Relaxed structures from a DFT study of SiH3OC(CH3)(CHC(CH3)(O)) adsorbed on Si-terminated CoSi2(111)

They can include metastable forms and reference structures, such as a clean host or a free molecule. Learned potentials proposed many of the starting structures, and made any amorphous part.

A slab (C5Co36H10O2Si73), relaxed in rev-vdW-DF2 with the first 54 atoms held:
126
Lattice="11.3475 0 0 -5.6737 9.8272 0 0 0 30" pbc="T T F"
Si 0 2.184 6
Si 3.783 2.184 6
Si 7.565 2.184 6
Si -1.891 5.46 6
Si 1.891 5.46 6
Si 5.674 5.46 6
Si -3.782 8.735 6
Si 0 8.735 6
Si 3.783 8.735 6
Co 1.891 1.092 6.772
Co 5.674 1.092 6.772
Co 9.456 1.092 6.772
Co 0 4.368 6.772
Co 3.783 4.368 6.772
Co 7.565 4.368 6.772
Co -1.891 7.643 6.772
Co 1.891 7.643 6.772
Co 5.674 7.643 6.772
Si 0 0 7.544
Si 3.783 0 7.544
Si 7.565 0 7.544
Si -1.891 3.276 7.544
Si 1.891 3.276 7.544
Si 5.674 3.276 7.544
Si -3.783 6.552 7.544
Si 0 6.552 7.544
Si 3.783 6.552 7.544
Si 1.891 1.092 9.088
Si 5.674 1.092 9.088
Si 9.456 1.092 9.088
Si 0 4.368 9.088
Si 3.783 4.368 9.088
Si 7.565 4.368 9.088
Si -1.891 7.643 9.088
Si 1.891 7.643 9.088
Si 5.674 7.643 9.088
Co 0 0 9.861
Co 3.783 0 9.861
Co 7.565 0 9.861
Co -1.891 3.276 9.861
Co 1.891 3.276 9.861
Co 5.674 3.276 9.861
Co -3.783 6.552 9.861
Co 0 6.552 9.861
Co 3.783 6.552 9.861
Si 0 2.184 10.633
Si 3.783 2.184 10.633
Si 7.565 2.184 10.633
Si -1.891 5.46 10.633
Si 1.891 5.46 10.633
Si 5.674 5.46 10.633
Si -3.782 8.735 10.633
Si 0 8.735 10.633
Si 3.783 8.735 10.633
Si -1.87 3.249 12.193
Si 1.929 3.25 12.193
Si 5.702 3.252 12.195
Si -3.751 6.536 12.188
Si 3.81 6.535 12.188
Si 0.032 6.553 12.194
Si -5.642 9.811 12.188
Si -1.857 9.817 12.185
Si 1.917 9.814 12.187
Co 0.027 2.164 12.931
Co -1.862 5.442 12.927
Co 1.918 5.442 12.931
Co 5.7 5.448 12.929
Co -3.754 8.721 12.939
Co 3.812 8.721 12.93
Co 3.818 2.165 12.962
Co 7.583 2.161 12.952
Co 0.029 8.743 12.972
Si 1.918 1.075 13.7
Si 9.472 1.075 13.706
Si 0.023 4.351 13.69
Si 3.806 4.355 13.7
Si 7.586 4.354 13.693
Si -1.868 7.636 13.677
Si 1.913 7.635 13.689
Si 5.695 7.634 13.697
Si 5.694 1.086 13.778
Si 0.011 2.16 15.24
Si -1.866 5.439 15.235
Si 1.909 5.446 15.242
Si 5.695 5.475 15.231
Si 3.821 8.713 15.236
Si 3.801 2.16 15.29
Si 7.569 2.161 15.274
Si -3.778 8.716 15.257
Si 0.008 8.77 15.304
Co 1.907 1.073 15.995
Co 9.46 1.071 16.012
Co 0.018 4.344 15.991
Co 3.799 4.365 16.001
Co 7.59 4.365 15.992
Co -1.879 7.625 15.953
Co 1.912 7.637 15.978
Co 5.686 7.632 16.008
Co 5.677 1.13 16.202
Si 5.699 3.351 16.61
Si 0.01 6.526 16.63
Si -1.874 3.268 16.65
Si 1.893 3.267 16.664
Si -3.766 6.544 16.679
Si 3.787 6.545 16.681
Si -5.664 9.825 16.684
Si 1.938 9.791 16.687
Si -1.923 9.779 16.762
C 5.362 0.865 18.305
O 4.184 0.005 18.387
C 6.551 0.039 18.69
H 0.666 8.793 18.72
H 4.157 2.561 18.898
C 5.074 2.046 19.22
C 7.741 0.408 19.306
H 5.902 2.767 19.257
H 4.055 9.41 19.322
O 8.032 1.707 19.474
H -0.689 1.941 19.504
H 2.752 8.207 19.498
C 3.064 9.223 19.77
H -2.161 3.881 19.914
Si 9.408 2.433 20.141
H 4.903 1.66 20.243
H 3.172 9.278 20.867
H 9.415 2.11 21.598

A slab (C5Co36H10O2Si73), relaxed in rev-vdW-DF2 with the first 54 atoms held:
126
Lattice="11.3475 0 0 -5.6737 9.8272 0 0 0 30" pbc="T T F"
Si 0 2.184 6
Si 3.783 2.184 6
Si 7.565 2.184 6
Si -1.891 5.46 6
Si 1.891 5.46 6
Si 5.674 5.46 6
Si -3.782 8.735 6
Si 0 8.735 6
Si 3.783 8.735 6
Co 1.891 1.092 6.772
Co 5.674 1.092 6.772
Co 9.456 1.092 6.772
Co 0 4.368 6.772
Co 3.783 4.368 6.772
Co 7.565 4.368 6.772
Co -1.891 7.643 6.772
Co 1.891 7.643 6.772
Co 5.674 7.643 6.772
Si 0 0 7.544
Si 3.783 0 7.544
Si 7.565 0 7.544
Si -1.891 3.276 7.544
Si 1.891 3.276 7.544
Si 5.674 3.276 7.544
Si -3.783 6.552 7.544
Si 0 6.552 7.544
Si 3.783 6.552 7.544
Si 1.891 1.092 9.088
Si 5.674 1.092 9.088
Si 9.456 1.092 9.088
Si 0 4.368 9.088
Si 3.783 4.368 9.088
Si 7.565 4.368 9.088
Si -1.891 7.643 9.088
Si 1.891 7.643 9.088
Si 5.674 7.643 9.088
Co 0 0 9.861
Co 3.783 0 9.861
Co 7.565 0 9.861
Co -1.891 3.276 9.861
Co 1.891 3.276 9.861
Co 5.674 3.276 9.861
Co -3.783 6.552 9.861
Co 0 6.552 9.861
Co 3.783 6.552 9.861
Si 0 2.184 10.633
Si 3.783 2.184 10.633
Si 7.565 2.184 10.633
Si -1.891 5.46 10.633
Si 1.891 5.46 10.633
Si 5.674 5.46 10.633
Si -3.782 8.735 10.633
Si 0 8.735 10.633
Si 3.783 8.735 10.633
Si -1.859 3.254 12.194
Si 1.926 3.256 12.195
Si 5.708 3.253 12.193
Si -3.751 6.53 12.184
Si 0.033 6.534 12.193
Si 3.817 6.532 12.192
Si -5.641 9.806 12.192
Si -1.857 9.807 12.194
Si 1.925 9.811 12.19
Co 0.031 2.163 12.939
Co 3.813 2.163 12.945
Co 7.595 2.166 12.938
Co -1.862 5.439 12.941
Co 1.923 5.444 12.942
Co 5.702 5.437 12.938
Co -3.753 8.718 12.941
Co 0.036 8.722 12.936
Co 3.809 8.72 12.933
Si 1.917 1.074 13.715
Si 5.701 1.078 13.719
Si 9.48 1.076 13.713
Si 0.025 4.351 13.705
Si 3.807 4.351 13.714
Si 7.589 4.358 13.711
Si -1.867 7.628 13.687
Si 1.918 7.63 13.715
Si 5.7 7.625 13.694
Si 0.038 8.729 15.249
Si 3.803 8.722 15.247
Si 0.03 2.161 15.254
Si 3.811 2.166 15.265
Si 7.587 2.175 15.25
Si -1.866 5.449 15.269
Si 1.921 5.446 15.26
Si 5.69 5.439 15.259
Si -3.76 8.711 15.269
Co 1.913 1.072 16.021
Co 5.707 1.084 16.029
Co 9.478 1.075 16.018
Co 0.031 4.347 16.003
Co 3.802 4.347 16.02
Co 7.586 4.373 16.014
Co -1.861 7.633 15.968
Co 1.918 7.632 16.024
Co 5.693 7.622 15.981
Si -1.879 3.26 16.641
Si 1.911 3.258 16.69
Si 5.701 3.275 16.699
Si 0.02 6.543 16.667
Si 3.809 6.542 16.686
Si -5.659 9.802 16.685
Si -1.865 9.814 16.672
Si 1.914 9.816 16.704
Si -3.78 6.557 16.77
O -3.613 6.982 18.528
H 8.589 4.626 19.061
H 2.163 5.293 19.149
H 0.342 3.475 19.294
C -2.668 6.731 19.382
C -2.152 5.422 19.501
H -1.407 8.4 19.481
H -1.28 2.951 19.797
C -0.464 3.643 20.035
C -0.911 5.062 19.982
C -2.174 7.918 20.124
H -2.991 8.643 20.238
Si 1.662 5.927 20.396
O -0.037 6.001 20.359
H 2.06 7.347 20.54
H -0.059 3.408 21.033
H -1.712 7.672 21.085
H 2.068 5.137 21.595

A slab (C5Co36H10O2Si73), relaxed in rev-vdW-DF2 with the first 54 atoms held:
126
Lattice="11.3475 0 0 -5.6737 9.8272 0 0 0 30" pbc="T T F"
Si 0 2.184 6
Si 3.783 2.184 6
Si 7.565 2.184 6
Si -1.891 5.46 6
Si 1.891 5.46 6
Si 5.674 5.46 6
Si -3.782 8.735 6
Si 0 8.735 6
Si 3.783 8.735 6
Co 1.891 1.092 6.772
Co 5.674 1.092 6.772
Co 9.456 1.092 6.772
Co 0 4.368 6.772
Co 3.783 4.368 6.772
Co 7.565 4.368 6.772
Co -1.891 7.643 6.772
Co 1.891 7.643 6.772
Co 5.674 7.643 6.772
Si 0 0 7.544
Si 3.783 0 7.544
Si 7.565 0 7.544
Si -1.891 3.276 7.544
Si 1.891 3.276 7.544
Si 5.674 3.276 7.544
Si -3.783 6.552 7.544
Si 0 6.552 7.544
Si 3.783 6.552 7.544
Si 1.891 1.092 9.088
Si 5.674 1.092 9.088
Si 9.456 1.092 9.088
Si 0 4.368 9.088
Si 3.783 4.368 9.088
Si 7.565 4.368 9.088
Si -1.891 7.643 9.088
Si 1.891 7.643 9.088
Si 5.674 7.643 9.088
Co 0 0 9.861
Co 3.783 0 9.861
Co 7.565 0 9.861
Co -1.891 3.276 9.861
Co 1.891 3.276 9.861
Co 5.674 3.276 9.861
Co -3.783 6.552 9.861
Co 0 6.552 9.861
Co 3.783 6.552 9.861
Si 0 2.184 10.633
Si 3.783 2.184 10.633
Si 7.565 2.184 10.633
Si -1.891 5.46 10.633
Si 1.891 5.46 10.633
Si 5.674 5.46 10.633
Si -3.782 8.735 10.633
Si 0 8.735 10.633
Si 3.783 8.735 10.633
Si -1.859 3.257 12.184
Si 1.924 3.257 12.193
Si 5.705 3.256 12.191
Si -3.749 6.534 12.192
Si 0.035 6.531 12.192
Si 3.817 6.532 12.189
Si -5.641 9.809 12.193
Si -1.858 9.807 12.195
Si 1.927 9.805 12.193
Co 0.031 2.166 12.945
Co 3.811 2.166 12.944
Co 7.592 2.162 12.938
Co -1.86 5.445 12.941
Co 1.926 5.444 12.936
Co 5.702 5.444 12.934
Co -3.753 8.72 12.942
Co 0.031 8.716 12.941
Co 3.815 8.713 12.934
Si 1.915 1.079 13.718
Si 5.697 1.076 13.712
Si 9.481 1.079 13.7
Si 7.594 4.35 13.689
Si 0.024 4.352 13.692
Si 3.808 4.353 13.713
Si -1.867 7.629 13.714
Si 1.919 7.629 13.713
Si 5.699 7.628 13.716
Si 5.697 5.445 15.247
Si 1.926 5.45 15.248
Si 3.811 8.717 15.247
Si 0.022 2.171 15.275
Si 3.804 2.169 15.261
Si 7.583 2.158 15.259
Si -1.863 5.44 15.266
Si -3.758 8.726 15.258
Si 0.028 8.719 15.259
Co 1.913 1.076 16.027
Co 5.69 1.071 16.018
Co 9.476 1.077 15.993
Co 7.594 4.343 15.976
Co 0.028 4.359 15.976
Co 3.809 4.359 16.02
Co -1.868 7.634 16.02
Co 1.921 7.633 16.02
Co 5.698 7.628 16.026
Si -3.761 6.534 16.646
Si 1.914 3.271 16.679
Si 5.694 3.262 16.666
Si 0.027 6.544 16.671
Si 3.801 6.544 16.696
Si -5.669 9.819 16.69
Si -1.874 9.814 16.701
Si 1.915 9.822 16.687
Si 9.466 3.238 16.754
O -1.536 3.375 18.524
H 7.363 3.829 19.11
H -4.113 8.787 19.144
C -1.917 4.274 19.386
H 5.7 6.738 19.448
C 8.053 4.561 19.532
H -0.398 5.729 19.465
H 5.476 5.006 19.78
C 7.49 5.716 20.026
C -0.812 4.936 20.124
C 6.013 5.905 20.104
H -0.001 4.214 20.287
O -3.077 6.742 20.385
Si -3.428 8.404 20.407
H -2.094 9.031 20.568
H -1.133 5.399 21.062
H 5.714 6.16 21.134
H -4.294 8.689 21.587

A slab (C5Co36H10O2Si73), relaxed in rev-vdW-DF2 with the first 54 atoms held:
126
Lattice="11.3475 0 0 -5.6737 9.8272 0 0 0 30" pbc="T T F"
Si 0 2.184 6
Si 3.783 2.184 6
Si 7.565 2.184 6
Si -1.891 5.46 6
Si 1.891 5.46 6
Si 5.674 5.46 6
Si -3.782 8.735 6
Si 0 8.735 6
Si 3.783 8.735 6
Co 1.891 1.092 6.772
Co 5.674 1.092 6.772
Co 9.456 1.092 6.772
Co 0 4.368 6.772
Co 3.783 4.368 6.772
Co 7.565 4.368 6.772
Co -1.891 7.643 6.772
Co 1.891 7.643 6.772
Co 5.674 7.643 6.772
Si 0 0 7.544
Si 3.783 0 7.544
Si 7.565 0 7.544
Si -1.891 3.276 7.544
Si 1.891 3.276 7.544
Si 5.674 3.276 7.544
Si -3.783 6.552 7.544
Si 0 6.552 7.544
Si 3.783 6.552 7.544
Si 1.891 1.092 9.088
Si 5.674 1.092 9.088
Si 9.456 1.092 9.088
Si 0 4.368 9.088
Si 3.783 4.368 9.088
Si 7.565 4.368 9.088
Si -1.891 7.643 9.088
Si 1.891 7.643 9.088
Si 5.674 7.643 9.088
Co 0 0 9.861
Co 3.783 0 9.861
Co 7.565 0 9.861
Co -1.891 3.276 9.861
Co 1.891 3.276 9.861
Co 5.674 3.276 9.861
Co -3.783 6.552 9.861
Co 0 6.552 9.861
Co 3.783 6.552 9.861
Si 0 2.184 10.633
Si 3.783 2.184 10.633
Si 7.565 2.184 10.633
Si -1.891 5.46 10.633
Si 1.891 5.46 10.633
Si 5.674 5.46 10.633
Si -3.782 8.735 10.633
Si 0 8.735 10.633
Si 3.783 8.735 10.633
Si -1.856 3.252 12.193
Si 1.924 3.257 12.193
Si 5.707 3.255 12.195
Si -3.751 6.531 12.191
Si 0.032 6.532 12.184
Si 3.815 6.532 12.193
Si -5.639 9.806 12.189
Si -1.858 9.809 12.192
Si 1.926 9.806 12.192
Co 0.032 2.161 12.934
Co 3.811 2.168 12.943
Co 7.596 2.163 12.942
Co -1.864 5.437 12.938
Co 1.921 5.441 12.945
Co 5.702 5.44 12.944
Co -3.755 8.718 12.934
Co 0.031 8.72 12.941
Co 3.817 8.719 12.936
Si 1.916 1.076 13.716
Si 5.698 1.076 13.715
Si 9.483 1.077 13.713
Si 0.025 4.353 13.7
Si 3.806 4.353 13.718
Si 7.587 4.35 13.712
Si -1.863 7.624 13.689
Si 1.915 7.627 13.692
Si 5.699 7.628 13.713
Si 0.027 2.163 15.247
Si -3.759 8.719 15.247
Si 3.816 8.724 15.248
Si 3.806 2.173 15.258
Si 7.591 2.165 15.259
Si -1.874 5.431 15.259
Si 1.912 5.445 15.275
Si 5.694 5.443 15.261
Si 0.028 8.714 15.266
Co 1.915 1.074 16.025
Co 5.696 1.08 16.021
Co 9.485 1.079 16.02
Co 0.019 4.35 15.992
Co 7.58 4.345 16.018
Co 3.803 4.35 16.027
Co -1.862 7.617 15.977
Co 1.919 7.633 15.976
Co 5.7 7.633 16.02
Si -1.87 9.808 16.647
Si -1.868 3.268 16.687
Si 1.896 3.266 16.689
Si 5.69 3.261 16.702
Si -3.764 6.535 16.664
Si 3.804 6.545 16.678
Si -5.656 9.817 16.695
Si 1.917 9.818 16.672
Si 0.01 6.51 16.752
O 0.36 6.643 18.522
H -2.096 7.065 19.103
H 3.407 2.196 19.153
H 1.888 0.128 19.436
C -0.035 7.532 19.388
C -1.416 7.802 19.532
H 1.465 9.006 19.486
H -3.999 8.222 19.77
C -1.993 8.95 20.027
C 1.06 8.201 20.136
C -3.471 9.126 20.096
H 1.88 7.487 20.294
O 4.451 0.155 20.393
Si 4.085 1.813 20.42
H 5.412 2.45 20.595
H 0.731 8.649 21.078
H -3.78 9.38 21.123
H 3.207 2.086 21.595

A slab (C5Co36H10O2Si73), relaxed in rev-vdW-DF2 with the first 54 atoms held:
126
Lattice="11.3475 0 0 -5.6737 9.8272 0 0 0 30" pbc="T T F"
Si 0 2.184 6
Si 3.783 2.184 6
Si 7.565 2.184 6
Si -1.891 5.46 6
Si 1.891 5.46 6
Si 5.674 5.46 6
Si -3.782 8.735 6
Si 0 8.735 6
Si 3.783 8.735 6
Co 1.891 1.092 6.772
Co 5.674 1.092 6.772
Co 9.456 1.092 6.772
Co 0 4.368 6.772
Co 3.783 4.368 6.772
Co 7.565 4.368 6.772
Co -1.891 7.643 6.772
Co 1.891 7.643 6.772
Co 5.674 7.643 6.772
Si 0 0 7.544
Si 3.783 0 7.544
Si 7.565 0 7.544
Si -1.891 3.276 7.544
Si 1.891 3.276 7.544
Si 5.674 3.276 7.544
Si -3.783 6.552 7.544
Si 0 6.552 7.544
Si 3.783 6.552 7.544
Si 1.891 1.092 9.088
Si 5.674 1.092 9.088
Si 9.456 1.092 9.088
Si 0 4.368 9.088
Si 3.783 4.368 9.088
Si 7.565 4.368 9.088
Si -1.891 7.643 9.088
Si 1.891 7.643 9.088
Si 5.674 7.643 9.088
Co 0 0 9.861
Co 3.783 0 9.861
Co 7.565 0 9.861
Co -1.891 3.276 9.861
Co 1.891 3.276 9.861
Co 5.674 3.276 9.861
Co -3.783 6.552 9.861
Co 0 6.552 9.861
Co 3.783 6.552 9.861
Si 0 2.184 10.633
Si 3.783 2.184 10.633
Si 7.565 2.184 10.633
Si -1.891 5.46 10.633
Si 1.891 5.46 10.633
Si 5.674 5.46 10.633
Si -3.782 8.735 10.633
Si 0 8.735 10.633
Si 3.783 8.735 10.633
Si -1.856 3.255 12.192
Si 1.924 3.256 12.193
Si 5.707 3.256 12.195
Si -3.751 6.531 12.192
Si 0.032 6.533 12.184
Si 3.814 6.532 12.193
Si -5.639 9.807 12.189
Si -1.859 9.809 12.191
Si 1.928 9.807 12.192
Co 0.031 2.161 12.936
Co 3.812 2.167 12.944
Co 7.597 2.166 12.941
Co -1.863 5.439 12.941
Co 1.921 5.442 12.945
Co 5.701 5.441 12.942
Co -3.755 8.718 12.934
Co 0.032 8.722 12.938
Co 3.818 8.718 12.934
Si 1.917 1.077 13.713
Si 5.699 1.08 13.712
Si 9.482 1.075 13.713
Si 0.025 4.354 13.692
Si 3.806 4.353 13.718
Si 7.59 4.353 13.714
Si -1.862 7.627 13.689
Si 1.915 7.628 13.7
Si 5.699 7.629 13.716
Si 0.025 2.158 15.248
Si -3.758 8.722 15.247
Si 3.812 8.72 15.247
Si 3.806 2.172 15.261
Si 7.593 2.168 15.259
Si -1.86 5.444 15.266
Si 1.913 5.447 15.275
Si 5.693 5.442 15.258
Si 0.031 8.732 15.259
Co 1.912 1.072 16.021
Co 5.7 1.088 16.018
Co 9.48 1.071 16.02
Co 0.022 4.347 15.976
Co 3.807 4.356 16.027
Co 7.585 4.352 16.02
Co -1.855 7.63 15.977
Co 1.914 7.633 15.993
Co 5.699 7.629 16.026
Si -3.757 6.54 16.645
Si -1.872 3.256 16.67
Si 1.906 3.258 16.678
Si 5.693 3.267 16.701
Si 3.792 6.55 16.689
Si -5.658 9.815 16.696
Si -1.869 9.816 16.667
Si 1.908 9.808 16.687
Si 0.038 6.562 16.754
O 0.093 6.195 18.524
H 5.458 5.713 19.146
H -1.533 8.079 19.115
C -0.876 6.069 19.385
H 6.472 8.05 19.426
H -1.369 4.024 19.457
C -1.818 7.113 19.534
H -3.501 9.115 19.795
C -3.101 7.016 20.024
C -0.893 4.778 20.119
C -4.011 8.194 20.1
H 0.14 4.44 20.281
Si 6.141 5.29 20.398
O 7.753 5.823 20.378
H 6.27 3.819 20.532
H -1.454 4.819 21.057
H -4.401 8.313 21.124
H 5.466 5.874 21.593

A slab (C5Co36H10O2Si73), relaxed in rev-vdW-DF2 with the first 54 atoms held:
126
Lattice="11.3475 0 0 -5.6737 9.8272 0 0 0 30" pbc="T T F"
Si 0 2.184 6
Si 3.783 2.184 6
Si 7.565 2.184 6
Si -1.891 5.46 6
Si 1.891 5.46 6
Si 5.674 5.46 6
Si -3.782 8.735 6
Si 0 8.735 6
Si 3.783 8.735 6
Co 1.891 1.092 6.772
Co 5.674 1.092 6.772
Co 9.456 1.092 6.772
Co 0 4.368 6.772
Co 3.783 4.368 6.772
Co 7.565 4.368 6.772
Co -1.891 7.643 6.772
Co 1.891 7.643 6.772
Co 5.674 7.643 6.772
Si 0 0 7.544
Si 3.783 0 7.544
Si 7.565 0 7.544
Si -1.891 3.276 7.544
Si 1.891 3.276 7.544
Si 5.674 3.276 7.544
Si -3.783 6.552 7.544
Si 0 6.552 7.544
Si 3.783 6.552 7.544
Si 1.891 1.092 9.088
Si 5.674 1.092 9.088
Si 9.456 1.092 9.088
Si 0 4.368 9.088
Si 3.783 4.368 9.088
Si 7.565 4.368 9.088
Si -1.891 7.643 9.088
Si 1.891 7.643 9.088
Si 5.674 7.643 9.088
Co 0 0 9.861
Co 3.783 0 9.861
Co 7.565 0 9.861
Co -1.891 3.276 9.861
Co 1.891 3.276 9.861
Co 5.674 3.276 9.861
Co -3.783 6.552 9.861
Co 0 6.552 9.861
Co 3.783 6.552 9.861
Si 0 2.184 10.633
Si 3.783 2.184 10.633
Si 7.565 2.184 10.633
Si -1.891 5.46 10.633
Si 1.891 5.46 10.633
Si 5.674 5.46 10.633
Si -3.782 8.735 10.633
Si 0 8.735 10.633
Si 3.783 8.735 10.633
Si 7.593 0.003 12.19
Si -1.866 3.259 12.186
Si 1.921 3.26 12.189
Si 5.708 3.261 12.195
Si -3.756 6.525 12.183
Si 0.022 6.532 12.192
Si 3.82 6.527 12.193
Si -5.649 9.803 12.188
Si -1.863 9.807 12.188
Co 0.028 2.161 12.928
Co 3.809 2.165 12.936
Co 1.92 5.448 12.937
Co -3.759 8.712 12.945
Co 0.035 8.726 12.932
Co 3.796 8.72 12.921
Co 7.592 2.187 12.963
Co -1.874 5.435 12.958
Co 5.708 5.434 12.966
Si 1.916 1.074 13.692
Si 5.697 1.084 13.707
Si 9.478 1.082 13.698
Si 0.019 4.348 13.68
Si 3.806 4.353 13.701
Si -1.868 7.629 13.67
Si 1.912 7.631 13.708
Si 5.689 7.631 13.682
Si 7.585 4.364 13.766
Si 0.055 2.141 15.229
Si 3.802 2.171 15.245
Si 1.904 5.45 15.247
Si 0.03 8.733 15.243
Si 3.784 8.727 15.227
Si 7.6 2.188 15.277
Si -1.881 5.451 15.278
Si 5.719 5.457 15.299
Si -3.772 8.716 15.279
Co -1.86 7.645 15.941
Co 1.924 1.077 16
Co 5.71 1.085 16.015
Co 9.482 1.076 15.998
Co 0.011 4.336 15.968
Co 3.795 4.365 16
Co 1.898 7.637 16.021
Co 5.663 7.651 15.958
Co 7.58 4.381 16.097
Si -1.817 3.21 16.664
Si 5.628 3.247 16.652
Si 1.905 3.271 16.662
Si 0.002 6.532 16.653
Si 3.781 6.558 16.651
Si -5.662 9.818 16.674
Si -1.863 9.817 16.653
Si 1.918 9.816 16.686
Si -3.791 6.615 16.778
O 8.635 3.823 18.041
C -3.736 6.575 18.775
H -0.172 3.643 18.993
C -2.089 4.622 18.993
H 5.453 6.509 19.02
H 6.247 4.902 19.068
O -3.738 7.97 19.123
C -2.522 5.863 19.282
C 6.341 5.958 19.361
C -0.963 3.94 19.702
H -1.314 8.824 19.656
H 2.4 0.413 20.025
H -1.957 6.369 20.072
Si -2.74 8.855 20.105
H -1.329 3.022 20.192
H -0.521 4.599 20.459
H 6.389 6.011 20.462
H -2.79 8.358 21.517
